Relaxed structures: P63/mmc Zr(10-10) on I4/mcm Ir3Si(101)

3 cells of Zr(10-10) on 2 of Ir3Si(101), with [0001] along [010]; the film is strained by +1.7% and −1.9% in the plane and +0.4% along its normal. The learned potential PET-MAD placed the film on the substrate, for up to three pairs of terminations. DFT then relaxed up to 6 Å on each side of the interface, with the rest of the substrate held and the rest of the film rigid, and the same atoms of each slab alone.

The interface (Ir36Si12Zr30), relaxed in r2SCAN+rVV10:
78
Lattice="5.2276 0 0 0 9.5245 0 0 0 38.4" pbc="T T F"
Ir 1.62 1.317 6.769
Si 0.131 3.999 6.825
Ir 4.234 6.079 6.769
Si 2.745 8.761 6.825
Ir 2.54 4.018 6.93
Ir 5.154 8.78 6.93
Ir 4.231 1.867 7.107
Ir 1.617 6.629 7.107
Ir 0.972 2.876 8.832
Ir 3.586 7.638 8.832
Si 5.226 0.679 8.955
Si 2.612 5.441 8.955
Ir 2.637 0.681 9.109
Ir 0.023 5.443 9.109
Ir 3.602 3.251 9.339
Ir 0.988 8.013 9.339
Ir 1.668 4.349 10.945
Ir 4.282 9.111 10.945
Si 2.605 2.13 11.238
Si 5.218 6.892 11.238
Ir 0.003 2.142 11.26
Ir 2.616 6.905 11.26
Ir 4.264 4.692 11.523
Ir 1.65 9.454 11.523
Ir 3.577 0.987 13.134
Ir 0.964 5.75 13.134
Ir 2.634 3.56 13.411
Si 5.205 3.559 13.439
Ir 0.024 8.328 13.404
Si 2.615 8.319 13.416
Ir 0.966 1.391 13.701
Ir 3.585 6.146 13.695
Ir 1.669 7.155 15.315
Ir 4.271 2.389 15.361
Ir 2.564 0.24 15.624
Ir 5.153 4.997 15.596
Si 0.103 0.266 15.667
Si 2.697 4.99 15.651
Ir 1.664 2.882 15.868
Ir 4.294 7.681 15.857
Ir 1.061 8.505 17.594
Si 2.594 1.617 17.707
Ir 3.619 3.745 17.685
Si 5.111 6.437 17.746
Ir 2.798 6.394 17.782
Ir 0.188 1.661 17.909
Ir 0.975 4.389 18.034
Ir 3.663 9.098 18.203
Zr 1.449 0.072 19.912
Zr 1.524 6.428 20.014
Zr 1.48 3.146 20.153
Zr 4.2 4.809 20.165
Zr 4.096 1.678 20.312
Zr 4.174 7.857 20.447
Zr 2.057 1.565 22.583
Zr 2.126 4.835 22.56
Zr 2.026 8.013 22.613
Zr 4.678 3.224 23.224
Zr 4.675 0.031 23.278
Zr 4.679 6.382 23.295
Zr 2.092 0.038 25.238
Zr 2.092 3.213 25.238
Zr 2.092 6.387 25.238
Zr 4.706 1.63 26.213
Zr 4.706 4.805 26.213
Zr 4.706 7.98 26.213
Zr 2.088 1.624 28.036
Zr 2.088 4.798 28.036
Zr 2.088 7.973 28.036
Zr 4.703 0.037 28.993
Zr 4.703 3.212 28.993
Zr 4.703 6.387 28.993
Zr 2.091 0.027 30.749
Zr 2.091 3.202 30.749
Zr 2.091 6.377 30.749
Zr 4.701 1.623 31.679
Zr 4.701 4.798 31.679
Zr 4.701 7.972 31.679

The strained slab of P63/mmc Zr(10-10) alone (Zr30), relaxed in r2SCAN+rVV10:
30
Lattice="5.2276 0 0 0 9.5245 0 0 0 25.6" pbc="T T F"
Zr 2.023 3.155 6.802
Zr 2.024 6.332 6.803
Zr 2.021 9.506 6.797
Zr 4.646 1.57 7.746
Zr 4.645 4.745 7.745
Zr 4.647 7.92 7.746
Zr 2.038 1.572 9.485
Zr 2.036 4.747 9.486
Zr 2.036 7.922 9.484
Zr 4.652 3.159 10.52
Zr 4.652 6.334 10.519
Zr 4.652 9.509 10.52
Zr 2.039 3.155 12.318
Zr 2.039 6.33 12.318
Zr 2.039 9.505 12.318
Zr 4.653 1.573 13.294
Zr 4.653 4.748 13.294
Zr 4.653 7.923 13.294
Zr 2.035 1.567 15.116
Zr 2.035 4.741 15.116
Zr 2.035 7.916 15.116
Zr 4.65 3.155 16.073
Zr 4.65 6.33 16.073
Zr 4.65 9.505 16.073
Zr 2.038 3.145 17.829
Zr 2.038 6.32 17.829
Zr 2.038 9.495 17.829
Zr 4.648 1.566 18.759
Zr 4.648 4.74 18.759
Zr 4.648 7.915 18.759
